Relaxed surfaces of Li3OCl (P4/nmm)

Miller indices refer to the conventional cell with roughly a = 3.4 Å, c = 10.6 Å. A slab's termination, or an adsorbate's site, needn't be the most stable one. Unless it was free, the lattice is the bulk crystal's, which may come from another functional.

A (001) slab (4 Cl, 12 Li and 4 O atoms), relaxed in r2SCAN+rVV10:
20
Lattice="3.4929 0 0 0 3.4929 0 0 0 31.6452" pbc="T T F"
Cl 2.62 2.62 7.089
Li 2.62 0.873 8.471
Li 0.873 2.62 8.471
O 0.873 0.873 9.625
Li 2.62 0.873 10.747
Li 0.873 2.62 10.747
O 2.62 2.62 11.87
Li 2.62 0.873 13.023
Li 0.873 2.62 13.023
Cl 0.873 0.873 14.406
Cl 2.62 2.62 17.239
Li 2.62 0.873 18.622
Li 0.873 2.62 18.622
O 0.873 0.873 19.775
Li 2.62 0.873 20.898
Li 0.873 2.62 20.898
O 2.62 2.62 22.021
Li 2.62 0.873 23.174
Li 0.873 2.62 23.174
Cl 0.873 0.873 24.557

A (103) slab (10 Cl, 30 Li and 10 O atoms), relaxed in r2SCAN+rVV10:
50
Lattice="3.4929 0 0 0 14.6205 0 0 0 25.8773" pbc="T T F"
Cl 0.873 1.794 7.192
Li 0.873 8.289 7.239
Cl 2.62 9.598 7.155
Li 0.873 4.061 7.292
Li 2.62 6.315 8.127
O 2.62 4.46 8.312
Li 2.62 2.596 8.371
O 0.873 7.037 8.598
Li 2.62 8.468 9.148
Li 0.873 5.158 9.161
Li 0.873 1.294 9.458
Cl 0.873 13.69 9.571
Li 2.62 3.978 10.222
O 2.62 1.985 10.396
Li 0.873 6.963 10.462
Li 2.62 14.614 10.635
O 0.873 4.769 11.044
Li 0.873 2.734 11.284
Cl 2.62 7.961 11.397
Li 2.62 5.698 11.799
Li 0.873 13.319 11.787
Cl 0.873 11.072 11.871
Li 2.62 1.469 12.374
O 2.62 14.088 12.64
Li 0.873 4.321 12.937
Li 2.62 12.003 12.94
O 0.873 2.236 13.237
Li 0.873 0.234 13.503
Cl 2.62 5.252 14.006
Li 2.62 3.005 14.09
Li 0.873 10.626 14.078
Cl 0.873 8.363 14.48
Li 2.62 13.59 14.594
O 2.62 11.555 14.833
Li 0.873 1.71 15.242
Li 2.62 9.36 15.415
O 0.873 14.339 15.481
Li 0.873 12.346 15.655
Cl 2.62 2.633 16.307
Li 2.62 0.409 16.42
Li 0.873 7.856 16.729
Li 2.62 11.166 16.717
O 2.62 9.287 17.279
Li 0.873 13.728 17.506
O 0.873 11.863 17.565
Li 0.873 10.009 17.751
Li 2.62 8.034 18.638
Li 2.62 12.263 18.585
Cl 0.873 6.726 18.723
Cl 2.62 14.53 18.685

A (001) slab (6 Cl, 18 Li and 6 O atoms), relaxed in r2SCAN+rVV10 with the first 10 atoms held:
30
Lattice="3.4929 0 0 0 3.4929 0 0 0 41.8411" pbc="T T F"
Cl 2.62 2.62 17.226
Li 2.62 0.873 18.624
Li 0.873 2.62 18.624
O 0.873 0.873 19.786
Li 2.62 0.873 20.921
Li 0.873 2.62 20.921
O 2.62 2.62 22.055
Li 2.62 0.873 23.217
Li 0.873 2.62 23.217
Cl 0.873 0.873 24.615
Cl 2.62 2.62 7.089
Li 2.62 0.873 8.471
Li 0.873 2.62 8.471
O 0.873 0.873 9.625
Li 2.62 0.873 10.747
Li 0.873 2.62 10.747
O 2.62 2.62 11.87
Li 2.62 0.873 13.023
Li 0.873 2.62 13.023
Cl 0.873 0.873 14.406
Cl 2.62 2.62 27.435
Li 2.62 0.873 28.818
Li 0.873 2.62 28.818
O 0.873 0.873 29.971
Li 2.62 0.873 31.094
Li 0.873 2.62 31.094
O 2.62 2.62 32.216
Li 2.62 0.873 33.37
Li 0.873 2.62 33.37
Cl 0.873 0.873 34.752
